Ta3Ti4 (I4/mmm)

This crystal was modelled from Ta3Nb4 (I4/mmm; itself a constructed crystal) by replacing Nb by Ti.

We optimised the atoms and lattice with plane-wave PBEsol in our DFT code, keeping the symmetry. We then ran MVS (VASP) on the result. For comparison we relaxed it with the hybrid HSE06 (our DFT code) and the machine-learned potential MACE-MPA-0.

Computing times, on virtual CPUs of a shared AMD EPYC server
Method | k-points | One run
PBEsol (our DFT code) | 11×11×11 | 55 s on 1 CPU
MVS (VASP) | 11×11×11 | not given
r2SCAN (our DFT code) | 11×11×11 | 58 s on 1 CPU
HSE06 (our DFT code) | 9×9×9 | 80 s on 12 CPUs
MACE-MPA-0 | n/a | under 1 s on 1 CPU
One run is the wall time to compute the 7-atom cell from scratch, at fixed geometry with those k-points, plus any analysis of its bands, orbitals and charges, which differs between methods.

A machine-learned potential finds that this structure, once disturbed, distorts and gains at least 13 meV per atom. HSE06 tends to make a metal's bands too wide and its moments too large, so a GGA is often nearer to measurement. MVS is the meta-GGA “made very simple”, a forerunner of SCAN. The density of states is a broadened average over interpolated bands, and can be 20% or more from the value at the Fermi level itself. A review of the runs doubts the density of states, bulk modulus and shear modulus from r2SCAN (our DFT code), HSE06 (our DFT code) and MACE-MPA-0, as this method may have relaxed the cell to another structure than the given one.

Property | Method and value
Formation energy (eV/atom) | PBEsol gives 0.103, HSE06 gives 0.165, MACE-MPA-0 gives 0.093
Volume per atom (Å³) | PBEsol gives 16.85, HSE06 gives 17.59, MACE-MPA-0 gives 17.40
Bulk modulus (GPa) | PBEsol gives 147
Density of states at E_F (states/eV per atom) | PBEsol gives 2.01, HSE06 gives 1.35, MVS gives 1.82
Shear modulus (GPa) | PBEsol gives 25
Debye temperature from elasticity (K) | PBEsol gives 205
Highest phonon at Γ (cm⁻¹) | PBEsol gives 218, MACE-MPA-0 gives 168

It has no band gap in PBEsol, and the states at the Fermi level are mainly Ti d and Ta d. It has none in HSE06 either.

At 0 K, PBEsol finds no imaginary vibration at the zone centre, though MACE-MPA-0 finds almost no stiffness against one strain. In PBEsol it is unstable against its elements.

data_Ta3Ti4
_symmetry_space_group_name_H-M 'I4/mmm'
_symmetry_Int_Tables_number 139
_cell_length_a 3.252
_cell_length_b 3.252
_cell_length_c 22.315
_cell_angle_alpha 90
_cell_angle_beta 90
_cell_angle_gamma 90
loop_
_atom_site_label
_atom_site_fract_x
_atom_site_fract_y
_atom_site_fract_z
Ti1 0 0 0.2868
Ti2 0 0 0.4278
Ta1 0 0 0
Ta2 0 0 0.1433